Relaxed structures: P-4m2 CdZnTe2(100) [zincblende (110)] on Pm-3m Sr3BiN(110)

4 cells of CdZnTe2(100) on 3 of Sr3BiN(110), with [010] along [1-11]; the film is strained by +1.8% and +0.0% in the plane and −0.4% along its normal. The learned potential PET-MAD placed the film on the substrate, for up to three pairs of terminations. DFT then relaxed up to 6 Å on each side of the interface, with the rest of the substrate held and the rest of the film rigid, and the same atoms of each slab alone.

The strained slab of P-4m2 CdZnTe2(100) [zincblende (110)] alone (20 Cd, 40 Te and 20 Zn atoms), relaxed in r2SCAN+rVV10:
80
Lattice="5.2091 7.3668 0 -10.4183 7.3668 0 0 0 33.6" pbc="T T F"
Te 0.963 4.508 6.697
Te -4.246 8.191 6.698
Te 3.568 8.191 6.697
Te -1.641 11.875 6.697
Cd -1.485 3.476 7.417
Cd -6.694 7.16 7.416
Cd 1.119 7.16 7.417
Cd -4.089 10.843 7.417
Zn 2.019 3.762 8.973
Te -3.301 4.761 9.048
Zn -3.19 7.445 8.973
Zn 4.624 7.445 8.973
Te -8.511 8.444 9.047
Te -0.697 8.444 9.048
Zn -0.585 11.128 8.973
Te -5.906 12.128 9.048
Te 0.828 4.604 11.228
Te -4.382 8.287 11.228
Te 3.432 8.288 11.228
Te -1.777 11.971 11.228
Cd -1.866 3.746 11.266
Cd -7.075 7.43 11.266
Cd 0.739 7.43 11.266
Cd -4.47 11.113 11.266
Zn 2.025 3.76 13.444
Te -3.31 4.768 13.444
Zn -3.184 7.444 13.444
Zn 4.629 7.443 13.444
Te -8.519 8.451 13.444
Te -0.706 8.451 13.444
Zn -0.58 11.127 13.444
Te -5.915 12.135 13.444
Te 0.811 4.612 15.649
Te -4.399 8.295 15.649
Te 3.415 8.295 15.649
Te -1.794 11.979 15.649
Cd -1.882 3.75 15.651
Cd -7.091 7.434 15.651
Cd 0.723 7.434 15.651
Cd -4.486 11.117 15.651
Zn 2.025 3.76 17.855
Te -3.31 4.768 17.855
Zn -3.184 7.444 17.855
Zn 4.629 7.443 17.855
Te -8.519 8.451 17.855
Te -0.706 8.451 17.855
Zn -0.58 11.127 17.855
Te -5.915 12.135 17.855
Cd -1.882 3.75 20.062
Te 0.811 4.612 20.06
Cd -7.091 7.434 20.062
Cd 0.723 7.434 20.062
Te -4.399 8.295 20.06
Te 3.415 8.295 20.06
Cd -4.486 11.117 20.062
Te -1.794 11.979 20.06
Zn 2.025 3.76 22.267
Te -3.31 4.768 22.267
Zn -3.184 7.444 22.267
Zn 4.629 7.443 22.267
Te -8.519 8.451 22.267
Te -0.706 8.451 22.267
Zn -0.58 11.127 22.267
Te -5.915 12.135 22.267
Te 0.766 4.651 24.416
Te -4.443 8.334 24.416
Te 3.371 8.334 24.416
Te -1.838 12.017 24.416
Cd -1.94 3.801 24.569
Cd -7.149 7.484 24.569
Cd 0.665 7.484 24.569
Cd -4.544 11.168 24.569
Zn 2.375 3.517 26.121
Zn -2.834 7.2 26.121
Zn 4.98 7.2 26.121
Zn -0.229 10.883 26.121
Te -3.236 4.724 26.895
Te -8.445 8.407 26.895
Te -0.631 8.407 26.895
Te -5.84 12.091 26.895

The interface (18 Bi, 20 Cd, 18 N, 54 Sr, 40 Te and 20 Zn atoms), relaxed in r2SCAN+rVV10:
170
Lattice="5.2091 7.3668 0 -10.4183 7.3668 0 0 0 57.6" pbc="T T F"
Sr -2.604 2.093 6.86
Sr -7.814 9.46 6.86
Sr -2.605 9.46 6.86
Sr -5.206 7.148 8.184
Sr 0.003 7.148 8.184
Sr -5.206 14.515 8.184
N -7.817 7.582 8.253
N -2.608 7.582 8.253
N 2.601 7.582 8.253
Bi 0.001 3.574 8.391
Bi -5.208 10.941 8.391
Bi 0.001 10.941 8.391
Sr -2.602 5.397 9.92
Sr 2.607 5.397 9.92
Sr -2.602 12.764 9.92
Sr -7.813 9.079 10.269
Sr -2.604 9.079 10.269
Sr 2.605 9.079 10.269
Bi 0 0 11.946
Sr -5.209 3.683 11.946
N -2.605 3.683 11.946
Sr 0 3.683 11.946
N 2.605 3.683 11.946
Bi -5.209 7.367 11.946
Bi 0 7.367 11.946
Sr -5.209 11.05 11.946
N -2.605 11.05 11.946
Sr -2.605 1.842 13.788
Sr -7.814 5.525 13.788
Sr -2.605 5.525 13.788
Sr 2.605 5.525 13.788
Sr -7.814 9.209 13.788
Sr -2.605 9.209 13.788
Sr 0 0 15.63
Bi -5.209 3.683 15.63
Bi 0 3.683 15.63
N -7.814 7.367 15.63
Sr -5.209 7.367 15.63
N -2.605 7.367 15.63
Sr 0 7.367 15.63
N 2.605 7.367 15.63
Bi -5.209 11.05 15.63
Sr -2.605 1.842 17.471
Sr -7.814 5.525 17.471
Sr -2.605 5.525 17.471
Sr 2.605 5.525 17.471
Sr -7.814 9.209 17.471
Sr -2.605 9.209 17.471
Bi 0 0 19.313
Sr -5.209 3.683 19.313
N -2.605 3.683 19.313
Sr 0 3.683 19.313
N 2.605 3.683 19.313
Bi -5.209 7.367 19.313
Bi 0 7.367 19.313
Sr -5.209 11.05 19.313
N -2.605 11.05 19.313
Sr -2.605 1.842 21.155
Sr -7.814 5.525 21.155
Sr -2.605 5.525 21.155
Sr 2.605 5.525 21.155
Sr -7.814 9.209 21.155
Sr -2.605 9.209 21.155
Bi 0.022 3.638 22.935
N -7.817 7.378 22.942
N -2.596 7.368 22.924
Bi -5.218 11.008 22.931
Bi 0.007 11.004 22.94
Sr 0.008 0.037 23.009
Sr -5.21 7.371 22.99
Sr 0.01 7.405 23.01
N 2.618 7.367 22.965
Sr -2.539 5.385 24.672
Sr 2.626 5.417 24.748
Sr -2.661 12.765 24.701
Sr -7.792 9.129 25.04
Sr -2.648 9.097 25.022
Sr 2.665 9.108 25.076
Bi -5.209 7.209 26.412
Bi 0.006 7.213 26.469
Bi -5.169 14.64 26.524
N -2.61 3.89 26.634
N -2.582 11.2 26.583
N 2.635 3.903 26.668
Sr -0.006 10.826 26.707
Sr 0.022 3.476 27.094
Sr -5.162 10.779 27.111
Sr -7.76 5.78 28.148
Sr -2.655 5.849 28.072
Sr 2.675 5.888 28.237
Zn -7.46 10.657 30.097
Te -6.808 7.948 30.555
Te 1.232 8.023 30.605
Te -4.389 11.754 30.552
Te -1.259 4.288 30.654
Zn -8.981 6.79 31.324
Zn -3.53 3.124 31.375
Zn -0.938 6.817 31.423
Cd -2.811 10.791 32.676
Cd -5.424 7.088 32.816
Te 2.686 4.154 32.899
Te -5.259 4.228 32.952
Cd 2.461 6.926 32.959
Te -2.684 7.938 32.96
Te -0.099 0.557 33.082
Cd 0.064 3.372 33.113
Te -1.587 4.377 35.147
Te -6.734 8.049 35.132
Te 1.037 8.034 35.139
Te -4.095 11.701 35.083
Zn -4.064 3.336 35.177
Zn -9.202 7.003 35.204
Zn -1.447 7.056 35.179
Zn -6.623 10.754 35.151
Te -0.046 0.536 37.361
Cd -0.133 3.357 37.363
Te -5.255 4.219 37.361
Te 2.559 4.219 37.361
Cd -5.343 7.041 37.363
Cd 2.471 7.041 37.363
Te -2.65 7.902 37.361
Cd -2.738 10.724 37.363
Zn -4.041 3.367 39.567
Te -1.562 4.375 39.567
Zn -9.25 7.051 39.567
Zn -1.436 7.05 39.567
Te -6.771 8.058 39.567
Te 1.043 8.058 39.567
Zn -6.645 10.734 39.567
Te -4.167 11.742 39.567
Te -0.046 0.536 41.772
Cd -0.133 3.357 41.774
Te -5.255 4.219 41.772
Te 2.559 4.219 41.772
Cd -5.343 7.041 41.774
Cd 2.471 7.041 41.774
Te -2.65 7.902 41.772
Cd -2.738 10.724 41.774
Zn -4.041 3.367 43.978
Te -1.562 4.375 43.979
Zn -9.25 7.051 43.978
Zn -1.436 7.05 43.978
Te -6.771 8.058 43.979
Te 1.043 8.058 43.979
Zn -6.645 10.734 43.978
Te -4.167 11.742 43.979
Te -0.046 0.536 46.183
Cd -0.133 3.357 46.185
Te -5.255 4.219 46.183
Te 2.559 4.219 46.183
Cd -5.343 7.041 46.185
Cd 2.471 7.041 46.185
Te -2.65 7.902 46.183
Cd -2.738 10.724 46.185
Zn -4.064 3.385 48.432
Te -1.573 4.385 48.383
Zn -9.273 7.069 48.432
Zn -1.459 7.069 48.432
Te -6.782 8.069 48.383
Te 1.031 8.069 48.383
Zn -6.668 10.752 48.432
Te -4.178 11.752 48.383
Cd 0.251 3.095 50.011
Cd -4.958 6.778 50.011
Cd 2.856 6.778 50.011
Cd -2.353 10.462 50.011
Te 0.104 0.438 50.717
Te -5.105 4.121 50.717
Te 2.709 4.121 50.717
Te -2.5 7.805 50.717

The strained slab of P-4m2 CdZnTe2(100) [zincblende (110)] alone (20 Cd, 40 Te and 20 Zn atoms), relaxed in r2SCAN+rVV10:
80
Lattice="5.2091 7.3668 0 -10.4183 7.3668 0 0 0 33.6" pbc="T T F"
Te -1.478 4.278 6.706
Te -6.69 7.964 6.706
Te 1.125 7.963 6.708
Te -4.086 11.645 6.705
Zn -3.68 3.071 7.49
Zn -8.89 6.754 7.49
Zn -1.076 6.753 7.49
Zn -6.287 10.438 7.488
Cd -0.159 3.349 9.014
Cd -5.368 7.032 9.013
Cd 2.446 7.032 9.014
Cd -2.763 10.716 9.012
Te -0.07 0.521 9.205
Te -5.279 4.204 9.204
Te 2.534 4.204 9.204
Te -2.676 7.887 9.204
Te -1.55 4.328 11.309
Te -6.759 8.011 11.309
Te 1.054 8.011 11.309
Te -4.154 11.694 11.309
Zn -4.029 3.32 11.377
Zn -9.237 7.003 11.378
Zn -1.424 7.004 11.377
Zn -6.633 10.687 11.377
Te -0.059 0.509 13.539
Cd -0.147 3.331 13.541
Te -5.268 4.193 13.539
Te 2.546 4.193 13.539
Cd -5.356 7.014 13.541
Cd 2.458 7.014 13.541
Te -2.664 7.876 13.539
Cd -2.751 10.698 13.541
Zn -4.054 3.341 15.745
Te -1.575 4.348 15.745
Zn -9.263 7.024 15.745
Zn -1.45 7.024 15.745
Te -6.784 8.032 15.745
Te 1.029 8.032 15.745
Zn -6.659 10.707 15.745
Te -4.18 11.715 15.745
Te -0.059 0.509 17.95
Cd -0.147 3.331 17.952
Te -5.268 4.193 17.95
Te 2.546 4.193 17.95
Cd -5.356 7.014 17.952
Cd 2.458 7.014 17.952
Te -2.664 7.876 17.95
Cd -2.751 10.698 17.952
Zn -4.054 3.341 20.156
Te -1.575 4.348 20.157
Zn -9.263 7.024 20.156
Zn -1.45 7.024 20.156
Te -6.784 8.032 20.157
Te 1.029 8.032 20.157
Zn -6.659 10.707 20.156
Te -4.18 11.715 20.157
Te -0.059 0.509 22.361
Cd -0.147 3.331 22.363
Te -5.268 4.193 22.361
Te 2.546 4.193 22.361
Cd -5.356 7.014 22.363
Cd 2.458 7.014 22.363
Te -2.664 7.876 22.361
Cd -2.751 10.698 22.363
Zn -4.077 3.359 24.61
Te -1.587 4.359 24.561
Zn -9.286 7.042 24.61
Zn -1.473 7.042 24.61
Te -6.796 8.042 24.561
Te 1.018 8.042 24.561
Zn -6.682 10.726 24.61
Te -4.191 11.726 24.561
Cd 0.238 3.068 26.189
Cd -4.971 6.752 26.189
Cd 2.843 6.752 26.189
Cd -2.367 10.435 26.189
Te 0.091 0.411 26.895
Te -5.118 4.095 26.895
Te 2.696 4.095 26.895
Te -2.514 7.778 26.895
